Relaxed structures from a DFT study of these cases:
- tetrakis(tert-butoxo)hafnium adsorbed on a full inhibitor layer of butylphosphonic acid (bound by BuPO3H2 → PC4H10O3* + ½ H2; 5.4 per nm²) on bare Cu(111)
- the reaction Hf(OtBu)4 → C16H35HfO4* + H* (by C-H scission; Hf(OtBu)4 = tetrakis(tert-butoxo)hafnium) at a full inhibitor layer of butylphosphonic acid (bound by BuPO3H2 → PC4H10O3* + ½ H2; 5.4 per nm²) on bare Cu(111)
- the reaction Hf(OtBu)4 → Hf(OtBu)3* + OtBu* (Hf(OtBu)4 = tetrakis(tert-butoxo)hafnium) at a full inhibitor layer of butylphosphonic acid (bound by BuPO3H2 → PC4H10O3* + ½ H2; 5.4 per nm²) on bare Cu(111)
- tetrakis(tert-butoxo)hafnium adsorbed on a full inhibitor layer of butylphosphonic acid (bound by BuPO3H2 → PC4H10O3* + ½ H2; 5.4 per nm²), less one molecule per cell, on bare Cu(111)
- the reaction [C4H9O3P]H* + Hf(OtBu)4 → [C4H9O3P]Hf(OtBu)3* + tBuOH (Hf(OtBu)4 = tetrakis(tert-butoxo)hafnium) at a full inhibitor layer of butylphosphonic acid (bound by BuPO3H2 → PC4H10O3* + ½ H2; 5.4 per nm²), less one molecule per cell, on bare Cu(111)
- the reaction Hf(OtBu)4 → C16H35HfO4* + H* (by C-H scission; Hf(OtBu)4 = tetrakis(tert-butoxo)hafnium) at a full inhibitor layer of butylphosphonic acid (bound by BuPO3H2 → PC4H10O3* + ½ H2; 5.4 per nm²), less one molecule per cell, on bare Cu(111)
- the reaction Hf(OtBu)4 → Hf(OtBu)3* + OtBu* (Hf(OtBu)4 = tetrakis(tert-butoxo)hafnium) at a full inhibitor layer of butylphosphonic acid (bound by BuPO3H2 → PC4H10O3* + ½ H2; 5.4 per nm²), less one molecule per cell, on bare Cu(111)

They can include metastable forms and reference structures, such as a clean host or a free molecule. Learned potentials proposed many of the starting structures, and made any amorphous part.

A slab (C44Cu108H106HfO25P7), relaxed in r2SCAN+rVV10 with the first 54 atoms held:
291
Lattice="13.0813 0 0 -6.5407 11.3288 0 0 0 35" pbc="T T F"
Cu 2.907 0 6
Cu 7.267 0 6
Cu 11.628 0 6
Cu 0.727 1.259 6
Cu 5.087 1.259 6
Cu 9.448 1.259 6
Cu -1.454 2.518 6
Cu 2.907 2.518 6
Cu 7.267 2.518 6
Cu 0.727 3.776 6
Cu 5.087 3.776 6
Cu 9.448 3.776 6
Cu -1.454 5.035 6
Cu 2.907 5.035 6
Cu 7.267 5.035 6
Cu -3.634 6.294 6
Cu 0.727 6.294 6
Cu 5.087 6.294 6
Cu -1.454 7.553 6
Cu 2.907 7.553 6
Cu 7.267 7.553 6
Cu -3.634 8.811 6
Cu 0.727 8.811 6
Cu 5.087 8.811 6
Cu -5.814 10.07 6
Cu -1.453 10.07 6
Cu 2.907 10.07 6
Cu 1.454 0 8.056
Cu 5.814 0 8.056
Cu 10.174 0 8.056
Cu -0.727 1.259 8.056
Cu 3.634 1.259 8.056
Cu 7.994 1.259 8.056
Cu 1.454 2.518 8.056
Cu 5.814 2.518 8.056
Cu 10.174 2.518 8.056
Cu -0.727 3.776 8.056
Cu 3.634 3.776 8.056
Cu 7.994 3.776 8.056
Cu -2.907 5.035 8.056
Cu 1.454 5.035 8.056
Cu 5.814 5.035 8.056
Cu -0.727 6.294 8.056
Cu 3.634 6.294 8.056
Cu 7.994 6.294 8.056
Cu -2.907 7.553 8.056
Cu 1.454 7.553 8.056
Cu 5.814 7.553 8.056
Cu -5.087 8.811 8.056
Cu -0.727 8.811 8.056
Cu 3.634 8.811 8.056
Cu -2.907 10.07 8.056
Cu 1.454 10.07 8.056
Cu 5.814 10.07 8.056
Cu 4.347 0.005 10.087
Cu 2.184 1.247 10.139
Cu 6.537 1.237 10.097
Cu 10.904 1.229 10.091
Cu 0.004 2.518 10.091
Cu 4.341 2.513 10.081
Cu 8.727 2.484 10.119
Cu 2.163 3.757 10.143
Cu 6.545 3.766 10.096
Cu 10.892 3.759 10.098
Cu 0.009 5.031 10.113
Cu 4.346 5.029 10.117
Cu 8.72 4.991 10.099
Cu -2.194 6.288 10.118
Cu 2.155 6.288 10.106
Cu 6.523 6.259 10.102
Cu -0.031 7.534 10.106
Cu 4.373 7.528 10.126
Cu 8.707 7.519 10.068
Cu -2.186 8.8 10.077
Cu 2.189 8.809 10.096
Cu 6.511 8.815 10.13
Cu -4.379 10.058 10.106
Cu -0.018 10.069 10.095
Cu 4.361 10.056 10.142
Cu 2.16 11.305 10.102
Cu 6.545 11.307 10.1
Cu -3.674 8.744 12.048
Cu 5.065 1.248 12.079
Cu 9.456 1.204 12.114
Cu 0.769 1.262 12.092
Cu 7.297 2.493 12.098
Cu 11.628 2.506 12.077
Cu 5.081 3.778 12.072
Cu -1.476 5.02 12.089
Cu 2.89 5.049 12.125
Cu 7.278 4.997 12.139
Cu 9.428 6.249 12.099
Cu 2.886 7.549 12.1
Cu 7.243 7.535 12.054
Cu 0.717 8.82 12.067
Cu -1.467 10.07 12.071
Cu 5.126 11.301 12.125
Cu 2.9 2.52 12.207
Cu 9.484 3.67 12.182
Cu 0.697 3.778 12.179
Cu 5.089 6.24 12.201
Cu 0.706 6.355 12.164
Cu -1.483 7.558 12.174
Cu 5.065 8.778 12.219
Cu 2.887 10.028 12.153
Cu 7.292 10.006 12.203
Cu -3.638 11.299 12.151
Cu 0.678 11.303 12.168
O 5.656 2.456 13.71
O -0.412 0.993 13.761
O 8.35 5.77 13.846
O 3.14 11.316 13.839
O -2.53 10.447 13.885
O 0.203 3.971 14.114
O 0.5 6.541 14.141
O -2.32 7.923 14.065
O 5.293 6.139 14.242
O 4.495 8.559 14.172
O 0.641 11.241 14.24
O 9.404 3.494 14.277
O -5.73 10.175 14.282
O 3.249 2.571 14.455
H 2.668 4.084 14.717
O 2.399 5.042 14.746
H -2.427 6.528 14.712
P 0.299 0.175 14.846
P 9.168 4.906 14.811
P 0.806 5.201 14.777
P -2.216 9.265 14.804
P 8.562 0.079 14.884
P 4.717 2.661 14.909
H 6.908 8.824 14.93
H -0.226 10.148 14.903
H 2.091 1.538 14.996
H 5.103 4.871 14.996
P 5.191 7.479 14.983
H 8.965 2.232 15.089
O -2.521 5.588 15.072
O 6.635 7.968 15.392
O -0.781 9.458 15.4
O 1.45 0.989 15.53
O 5.012 4.034 15.588
O 8.679 1.441 15.656
H 1.881 9.208 15.651
H 4.944 0.5 15.769
H 4.99 10.481 15.764
H -4.256 8.793 15.86
C 2.188 10.142 16.137
C 5.065 1.493 16.206
C -3.306 9.193 16.222
C 5.699 11.199 16.185
H 7.458 4.198 16.278
H 3.496 6.527 16.303
H 11.69 0.803 16.358
H 6.128 1.609 16.442
C 8.367 4.796 16.407
H 3.248 10.041 16.365
C 0.362 5.255 16.515
C 4.339 7.184 16.54
H -0.666 5.62 16.569
H -3.5 10.219 16.554
H -0.189 3.192 16.738
H 8.047 5.809 16.675
H 3.92 8.139 16.861
H 1.007 6.008 16.982
H -2.513 7.332 16.989
H 9.672 3.235 17.149
H 1.499 3.5 17.082
H 3.143 1.5 17.191
C 0.489 3.907 17.217
H 0.398 10.775 17.192
H 5.638 5.644 17.329
H 6.87 9.749 17.278
C -2.77 8.329 17.364
C 1.39 10.379 17.423
C 4.195 1.645 17.455
C 9.279 4.201 17.482
C 6.329 10.68 17.476
H 10.147 4.856 17.616
H 0.648 8.387 17.603
C 5.2 6.591 17.656
H 0.527 0.075 17.835
H -1.84 8.757 17.752
H 4.286 2.661 17.857
H 6.034 7.269 17.868
H 1.898 11.139 18.027
H 8.394 7.703 18.095
H -1.899 10.965 18.051
C 1.224 9.088 18.218
H 4.588 9.662 18.234
H 2.206 8.625 18.374
C 4.599 0.628 18.515
C -3.787 8.19 18.49
C 5.291 10.434 18.566
H 11.234 0.014 18.711
H 7.719 3.336 18.681
C 0.175 4.009 18.703
H 3.55 5.701 18.709
H 5.62 0.842 18.849
C 8.569 4.017 18.817
H -0.806 4.482 18.828
H -4.102 9.187 18.82
H -0.562 1.991 18.948
C 4.402 6.355 18.934
H 8.145 4.976 19.136
H 0.898 4.682 19.181
H 1.159 2.17 19.286
H -2.811 6.452 19.337
H 3.975 7.306 19.278
H 2.649 0.294 19.398
C 0.185 2.653 19.393
H -0.424 9.792 19.444
H 9.901 2.499 19.608
C 0.542 9.295 19.562
C 3.658 0.582 19.708
H 5.641 4.768 19.735
C -3.236 7.403 19.669
H 6.504 9.094 19.765
C 9.501 3.477 19.892
C 5.925 10.014 19.884
H 10.351 4.148 20.047
C 5.247 5.74 20.042
H 0.365 8.346 20.073
H 3.586 1.558 20.198
H -2.446 7.958 20.183
H 1.147 9.914 20.23
H 6.609 10.786 20.249
H 6.102 6.379 20.286
H -4.014 7.175 20.402
H -0.037 2.73 20.46
H -2.548 11.186 20.454
H 7.454 1.021 20.647
H 5.173 9.84 20.657
H 8.993 3.361 20.849
H -0.754 6.234 20.844
H 1.76 6.581 20.785
H 4.669 5.596 20.956
H 5.789 1.137 21.243
C 6.821 1.434 21.436
H 6.88 2.524 21.393
H -4.297 9.475 21.417
H 2.006 5.015 21.578
H -0.569 4.675 21.661
C -0.659 5.752 21.818
C 1.831 6.08 21.752
H 9.347 0.768 22.27
H 2.688 6.491 22.289
H -4.206 11.02 22.276
H -1.57 5.945 22.39
C -4.48 9.967 22.374
C 0.556 6.298 22.562
H -5.547 9.905 22.595
H -3.795 7.309 22.672
O 0.383 7.69 22.742
C 7.257 0.91 22.799
O 0.55 10.831 22.809
C 8.731 1.211 23.055
H 8.914 2.288 23.072
O -2.287 9.388 23.124
C -3.66 9.304 23.474
Hf -0.396 9.285 23.495
C -4.035 7.83 23.6
H 5.335 1.264 23.718
H 0.817 4.566 23.846
H 7.98 7.708 23.8
C 6.384 1.514 23.898
H 6.478 2.602 23.928
C 0.682 5.646 23.936
H 9.039 0.792 24.015
H -3.471 7.364 24.412
H -0.217 5.836 24.527
H 1.54 6.061 24.469
H -3.589 11.08 24.701
C -3.86 10.026 24.803
H 6.676 1.115 24.872
H -4.9 9.967 25.132
O -0.206 9.23 25.401
H -3.222 9.58 25.569
H 2.351 9.258 26.013
H 1.696 10.891 26.209
C 1.721 9.89 26.642
H 0.974 7.259 26.714
C 0.309 9.314 26.716
H -0.653 11.215 27.068
H -0.674 7.49 27.321
C 0.333 7.91 27.311
C -0.604 10.226 27.527
H -1.614 9.814 27.564
H 2.171 9.951 27.634
H 0.712 7.929 28.335
H -0.236 10.335 28.549

A slab (C44Cu108H106HfO25P7), relaxed in r2SCAN+rVV10 with the first 54 atoms held:
291
Lattice="13.0813 0 0 -6.5407 11.3288 0 0 0 35" pbc="T T F"
Cu 2.907 0 6
Cu 7.267 0 6
Cu 11.628 0 6
Cu 0.727 1.259 6
Cu 5.087 1.259 6
Cu 9.448 1.259 6
Cu -1.454 2.518 6
Cu 2.907 2.518 6
Cu 7.267 2.518 6
Cu 0.727 3.776 6
Cu 5.087 3.776 6
Cu 9.448 3.776 6
Cu -1.454 5.035 6
Cu 2.907 5.035 6
Cu 7.267 5.035 6
Cu -3.634 6.294 6
Cu 0.727 6.294 6
Cu 5.087 6.294 6
Cu -1.454 7.553 6
Cu 2.907 7.553 6
Cu 7.267 7.553 6
Cu -3.634 8.811 6
Cu 0.727 8.811 6
Cu 5.087 8.811 6
Cu -5.814 10.07 6
Cu -1.453 10.07 6
Cu 2.907 10.07 6
Cu 1.454 0 8.056
Cu 5.814 0 8.056
Cu 10.174 0 8.056
Cu -0.727 1.259 8.056
Cu 3.634 1.259 8.056
Cu 7.994 1.259 8.056
Cu 1.454 2.518 8.056
Cu 5.814 2.518 8.056
Cu 10.174 2.518 8.056
Cu -0.727 3.776 8.056
Cu 3.634 3.776 8.056
Cu 7.994 3.776 8.056
Cu -2.907 5.035 8.056
Cu 1.454 5.035 8.056
Cu 5.814 5.035 8.056
Cu -0.727 6.294 8.056
Cu 3.634 6.294 8.056
Cu 7.994 6.294 8.056
Cu -2.907 7.553 8.056
Cu 1.454 7.553 8.056
Cu 5.814 7.553 8.056
Cu -5.087 8.811 8.056
Cu -0.727 8.811 8.056
Cu 3.634 8.811 8.056
Cu -2.907 10.07 8.056
Cu 1.454 10.07 8.056
Cu 5.814 10.07 8.056
Cu 2.18 1.246 10.12
Cu 6.531 1.239 10.099
Cu 10.907 1.228 10.089
Cu 0.003 2.513 10.089
Cu 4.337 2.507 10.086
Cu 8.725 2.486 10.121
Cu 2.161 3.752 10.136
Cu 6.537 3.76 10.094
Cu 10.892 3.754 10.102
Cu 0.007 5.033 10.115
Cu 4.351 5.028 10.109
Cu 8.713 4.99 10.089
Cu -2.199 6.268 10.089
Cu 2.154 6.291 10.103
Cu 6.523 6.265 10.098
Cu -0.009 7.538 10.078
Cu 4.37 7.533 10.117
Cu 8.715 7.531 10.089
Cu -2.195 8.818 10.097
Cu 2.191 8.82 10.097
Cu 6.515 8.813 10.137
Cu -4.373 10.029 10.14
Cu -0.026 10.074 10.111
Cu 4.359 10.062 10.139
Cu -2.183 11.326 10.102
Cu 2.155 11.307 10.103
Cu 6.55 11.298 10.104
Cu 5.05 1.249 12.099
Cu 9.473 1.214 12.106
Cu 0.776 1.257 12.09
Cu 7.291 2.49 12.099
Cu 11.633 2.505 12.076
Cu 5.055 3.786 12.074
Cu -1.474 5.024 12.102
Cu 7.256 4.983 12.108
Cu 2.873 5.052 12.1
Cu 9.442 6.228 12.078
Cu -1.465 7.527 12.052
Cu 7.242 7.529 12.061
Cu 2.878 7.553 12.093
Cu 0.711 8.818 12.067
Cu -3.634 11.305 12.111
Cu 5.135 11.297 12.127
Cu 2.882 2.521 12.211
Cu 9.486 3.675 12.185
Cu 0.701 3.788 12.171
Cu 5.066 6.254 12.188
Cu 0.71 6.362 12.189
Cu -3.64 8.717 12.179
Cu 5.072 8.788 12.196
Cu -5.765 10 12.233
Cu 2.878 10.031 12.163
Cu -1.472 10.058 12.154
Cu 0.677 11.314 12.167
O -0.408 0.971 13.739
O 5.568 2.555 13.696
O 9.71 0.013 13.802
O 8.148 5.732 13.786
O 7.213 0.235 14.141
O -0.023 4.018 14.06
O -3.077 8.17 14.146
O 4.508 8.652 14.134
O -2.035 10.472 14.058
O 5.205 6.205 14.221
O 0.373 6.553 14.237
O 9.427 3.582 14.274
O -5.712 10.17 14.331
O 3.169 2.555 14.48
H -2.902 6.767 14.733
P 8.561 0.185 14.823
H 2.46 4.024 14.807
P 9.009 4.955 14.789
P 0.586 5.167 14.846
H -0.471 7.795 14.848
P 0.264 0.162 14.86
P 4.64 2.717 14.911
O 2.16 4.966 14.928
P -2.233 9.219 14.891
H 4.982 4.938 14.964
P 5.11 7.539 14.974
H 6.909 8.777 15.023
H 2.045 1.531 15.054
H 9.079 2.281 15.134
O -2.79 5.817 15.078
O -0.876 8.561 15.351
H 1.888 9.266 15.437
O 6.544 7.964 15.486
O 1.373 1.008 15.579
O 4.869 4.114 15.566
O 8.844 1.474 15.688
H 4.909 10.481 15.702
H 5.068 0.594 15.809
C 2.07 10.181 16.013
H 3.278 6.643 16.094
C 5.607 11.197 16.148
C 5.087 1.602 16.227
H 7.364 4.026 16.206
H -3.824 10.324 16.247
H 11.594 0.803 16.292
C 8.161 4.762 16.351
C 4.124 7.244 16.442
H 3.093 10.128 16.389
H 6.137 1.826 16.452
C 0.019 5.175 16.543
H -1.012 5.537 16.547
C -2.998 9.639 16.454
H 7.678 5.719 16.573
H -4.306 7.952 16.68
H -0.588 3.123 16.767
H 3.72 8.201 16.776
H 0.073 10.384 16.775
H -2.253 10.192 17.035
H 1.119 3.376 17.056
H 0.635 5.917 17.065
H 9.72 3.498 17.181
C 0.128 3.813 17.226
H 5.465 5.725 17.216
C -3.476 8.412 17.226
C 1.085 10.287 17.174
H 3.234 1.286 17.292
H -2.677 7.661 17.269
H 6.726 9.75 17.29
H 1.089 8.162 17.436
C 4.208 1.751 17.475
C 9.104 4.353 17.484
C 6.185 10.685 17.464
C 4.843 6.54 17.593
H 4.013 2.811 17.674
H 9.796 5.179 17.681
H 0.372 0.08 17.845
H 1.291 11.19 17.76
H 3.177 5.285 18.084
H 5.515 7.25 18.087
C 1.158 9.053 18.07
H 4.441 9.647 18.179
H 5.167 0.106 18.49
H 2.144 9.014 18.55
C 5.106 10.45 18.516
H 11.017 0.015 18.598
H 7.773 3.081 18.585
C 3.862 5.963 18.608
C -3.926 8.745 18.644
H -0.918 8.95 18.65
H -4.608 9.601 18.62
C 4.851 1.13 18.712
C -0.122 3.927 18.724
H 7.62 7.23 18.695
C 8.351 3.997 18.759
H 5.772 1.677 18.949
H -1.087 4.418 18.891
H -0.857 1.914 19.034
H 7.622 4.784 18.982
H 3.243 6.771 19.019
C 0.064 9.005 19.127
H 0.636 4.591 19.153
H -3.062 9.064 19.238
H 0.876 2.094 19.306
H 5.152 4.382 19.332
C 8.474 7.554 19.296
C -0.093 2.584 19.436
H 9.16 6.708 19.371
H 3.022 0.539 19.709
H 10.027 3.035 19.739
C 4.569 5.217 19.731
H 0.168 8.131 19.775
H 6.284 9.176 19.814
H 0.08 9.893 19.766
C 3.924 1.123 19.919
C 9.285 3.81 19.945
C 5.684 10.087 19.876
H 3.607 2.138 20.176
H 9.829 4.733 20.166
H 8.084 0.885 20.275
H 5.258 5.875 20.269
H 8.116 7.779 20.301
H 2.419 10.674 20.314
H 6.333 10.884 20.252
H -0.273 2.692 20.509
H 3.86 4.814 20.457
H 9.831 0.865 20.586
H 4.898 9.919 20.615
H 1.466 6.171 20.695
C 8.892 0.338 20.766
H 4.408 0.687 20.795
H 8.741 3.521 20.844
H -3.763 9.773 21.34
H -2.549 7.531 21.376
H 0.025 5.531 21.501
H 1.557 4.642 21.587
C 1.11 5.639 21.579
H 3.317 7.19 22.02
C 8.615 0.211 22.259
H -3.859 6.829 22.343
H 7.618 2.114 22.448
C -2.915 7.376 22.393
H -5.077 9.156 22.359
C -4.082 9.609 22.37
O 0.853 10.837 22.422
H 3.277 9.76 22.505
H 9.358 2.181 22.801
C 1.474 6.416 22.837
O 0.83 7.675 22.772
H 4.158 11.262 22.832
C 8.451 1.581 22.909
C 2.98 6.651 22.909
H -2.186 6.761 22.929
H -4.147 10.579 22.866
C 3.195 10.758 22.944
H 3.523 5.706 22.964
C -3.082 8.719 23.1
O -1.829 9.381 23.097
Hf 0.08 9.336 23.377
H 3.224 7.246 23.791
H 8.237 1.462 23.973
H -0.097 5.535 24.028
H 2.983 10.653 24.011
C 0.983 5.688 24.085
H 1.464 4.713 24.187
C -3.514 8.511 24.549
H -4.478 8.002 24.601
H 1.202 6.281 24.975
H -2.774 7.906 25.08
H -3.6 9.474 25.055
O 0.473 9.494 25.245
H 8.184 0.222 26.408
H 5.666 0.045 26.512
C 0.515 9.724 26.639
H 2.64 10.101 26.609
H -1.636 9.803 26.807
C 1.727 10.6 26.938
H 1.556 7.873 27.026
C -0.775 10.428 27.049
H -0.21 7.74 27.083
C 0.64 8.376 27.34
H 1.809 10.805 28.007
H -0.784 10.635 28.121
H 0.666 8.499 28.424

A slab (C28Cu108H70O21P7), relaxed in r2SCAN+rVV10 with the first 54 atoms held:
234
Lattice="13.0813 0 0 -6.5407 11.3288 0 0 0 27.5" pbc="T T F"
Cu 2.907 0 6
Cu 7.267 0 6
Cu 11.628 0 6
Cu 0.727 1.259 6
Cu 5.087 1.259 6
Cu 9.448 1.259 6
Cu -1.454 2.518 6
Cu 2.907 2.518 6
Cu 7.267 2.518 6
Cu 0.727 3.776 6
Cu 5.087 3.776 6
Cu 9.448 3.776 6
Cu -1.454 5.035 6
Cu 2.907 5.035 6
Cu 7.267 5.035 6
Cu -3.634 6.294 6
Cu 0.727 6.294 6
Cu 5.087 6.294 6
Cu -1.454 7.553 6
Cu 2.907 7.553 6
Cu 7.267 7.553 6
Cu -3.634 8.811 6
Cu 0.727 8.811 6
Cu 5.087 8.811 6
Cu -5.814 10.07 6
Cu -1.453 10.07 6
Cu 2.907 10.07 6
Cu 1.454 0 8.055
Cu 5.814 0 8.055
Cu 10.174 0 8.055
Cu -0.727 1.259 8.055
Cu 3.634 1.259 8.055
Cu 7.994 1.259 8.055
Cu 1.454 2.518 8.055
Cu 5.814 2.518 8.055
Cu 10.174 2.518 8.055
Cu -0.727 3.776 8.055
Cu 3.634 3.776 8.055
Cu 7.994 3.776 8.055
Cu -2.907 5.035 8.055
Cu 1.454 5.035 8.055
Cu 5.814 5.035 8.055
Cu -0.727 6.294 8.055
Cu 3.634 6.294 8.055
Cu 7.994 6.294 8.055
Cu -2.907 7.553 8.055
Cu 1.454 7.553 8.055
Cu 5.814 7.553 8.055
Cu -5.087 8.811 8.055
Cu -0.727 8.811 8.055
Cu 3.634 8.811 8.055
Cu -2.907 10.07 8.055
Cu 1.454 10.07 8.055
Cu 5.814 10.07 8.055
Cu 2.181 1.246 10.12
Cu 6.53 1.239 10.096
Cu 10.908 1.228 10.087
Cu 0.003 2.515 10.09
Cu 4.336 2.507 10.084
Cu 8.725 2.488 10.119
Cu 2.16 3.751 10.138
Cu 6.537 3.761 10.092
Cu 10.892 3.754 10.102
Cu 0.008 5.032 10.117
Cu 4.35 5.03 10.108
Cu 8.713 4.991 10.088
Cu -2.2 6.269 10.088
Cu 2.153 6.29 10.102
Cu 6.523 6.267 10.097
Cu -0.009 7.537 10.077
Cu 4.37 7.534 10.118
Cu 8.715 7.532 10.091
Cu -2.196 8.818 10.101
Cu 2.189 8.819 10.096
Cu 6.515 8.814 10.138
Cu -4.373 10.028 10.141
Cu -0.029 10.073 10.112
Cu 4.359 10.062 10.138
Cu -2.184 11.323 10.105
Cu 2.153 11.307 10.099
Cu 6.551 11.299 10.103
Cu 5.048 1.246 12.097
Cu 9.471 1.216 12.097
Cu 0.775 1.259 12.087
Cu -1.447 2.507 12.079
Cu 7.29 2.489 12.096
Cu 5.055 3.788 12.069
Cu -1.474 5.025 12.1
Cu 7.255 4.982 12.107
Cu 2.873 5.053 12.099
Cu 9.442 6.228 12.081
Cu -1.464 7.525 12.052
Cu 7.241 7.529 12.062
Cu 2.876 7.553 12.091
Cu 0.708 8.815 12.068
Cu -3.636 11.305 12.111
Cu 5.134 11.297 12.125
Cu 2.881 2.522 12.213
Cu 9.486 3.675 12.185
Cu 0.7 3.791 12.18
Cu 5.065 6.255 12.189
Cu 0.709 6.36 12.194
Cu -3.641 8.715 12.184
Cu 5.071 8.789 12.197
Cu -5.766 10.004 12.233
Cu 2.876 10.029 12.157
Cu -1.478 10.055 12.171
Cu 0.673 11.311 12.158
O -0.419 0.979 13.734
O 5.575 2.552 13.685
O 9.711 0.017 13.785
O 8.156 5.725 13.782
O 7.21 0.225 14.13
O 0.01 4.012 14.082
O 4.547 8.665 14.143
O -2.056 10.45 14.084
O 5.223 6.212 14.221
O 0.373 6.554 14.241
O -3.117 8.157 14.16
O 9.431 3.576 14.274
O -5.702 10.193 14.328
O 3.174 2.57 14.463
H -2.912 6.761 14.743
P 8.561 0.181 14.807
H 2.477 4.053 14.821
P 9.012 4.949 14.791
P 0.264 0.18 14.856
P 4.644 2.721 14.898
P 0.6 5.175 14.862
H -0.498 7.783 14.86
P -2.27 9.197 14.912
H 2.04 1.555 15.042
H 4.994 4.944 14.957
O 2.175 4.991 14.956
P 5.153 7.548 14.974
H 6.951 8.784 15.012
H 9.075 2.276 15.123
O -2.789 5.81 15.087
O -0.918 8.53 15.378
H 1.91 9.257 15.405
O 6.598 7.96 15.463
O 1.366 1.038 15.571
O 4.881 4.115 15.553
O 8.838 1.467 15.674
H 4.915 10.496 15.709
H 5.053 0.593 15.794
C 2.081 10.172 15.986
H 3.315 6.693 16.115
C 5.076 1.601 16.214
H 7.324 4.058 16.169
C 5.614 11.212 16.151
H 11.603 0.818 16.299
C 8.154 4.75 16.345
H -3.891 10.258 16.269
H 3.102 10.126 16.367
H 6.125 1.818 16.45
H -1.018 5.522 16.549
C 4.184 7.266 16.455
C -3.037 9.61 16.479
C 0.025 5.198 16.558
H 7.713 5.719 16.597
H 0.078 10.356 16.737
H -0.483 3.123 16.806
H -4.279 7.881 16.794
H 3.813 8.231 16.802
H -2.307 10.208 17.035
H 9.694 3.422 17.106
H 1.198 3.471 17.144
H 0.61 5.974 17.065
C 1.089 10.266 17.14
H 3.203 1.309 17.246
H 5.487 5.7 17.205
C 0.18 3.858 17.274
H -2.62 7.666 17.331
C -3.447 8.385 17.298
H 6.728 9.756 17.288
C 4.181 1.757 17.448
H 1.115 8.142 17.379
C 9.067 4.246 17.466
C 6.198 10.698 17.465
H 3.999 2.82 17.648
C 4.892 6.53 17.594
H 1.285 11.167 17.732
H 0.397 0.085 17.839
H 9.749 5.051 17.76
C 1.174 9.026 18.023
H 3.202 5.307 18.07
H 5.59 7.214 18.091
H 4.433 9.7 18.186
H 7.602 2.963 18.35
H 5.094 0.096 18.477
H 2.158 8.992 18.506
C 5.126 10.475 18.528
H 11.067 0.058 18.636
C 3.893 5.973 18.603
H -0.902 8.915 18.594
C 4.788 1.124 18.695
C 8.274 3.767 18.674
C -3.857 8.746 18.722
H -4.652 9.497 18.692
C -0.13 3.972 18.761
H -1.131 4.399 18.888
H 5.709 1.658 18.959
H -0.763 1.925 19.049
H 7.632 4.579 19.034
H 3.283 6.79 19.006
H 7.91 7.049 19.017
C 0.078 8.958 19.074
H 0.569 4.684 19.218
H -3.013 9.221 19.236
H 5.139 4.366 19.349
H 0.949 2.194 19.367
H 9.807 2.453 19.459
C -0.047 2.631 19.475
C -4.321 7.529 19.51
H 2.921 0.563 19.635
H -3.523 6.785 19.584
C 4.57 5.216 19.736
H 0.177 8.069 19.702
H 0.094 9.834 19.728
C 9.166 3.27 19.802
H 6.268 9.136 19.792
C 3.824 1.133 19.872
C 5.711 10.072 19.874
H 3.517 2.152 20.119
H 9.819 4.067 20.167
H 6.4 10.836 20.244
H 5.268 5.859 20.278
H -0.262 2.722 20.541
H 3.844 4.832 20.456
H 8.456 7.793 20.525
H 8.582 2.905 20.648
H 4.932 9.932 20.625
H 4.271 0.691 20.764
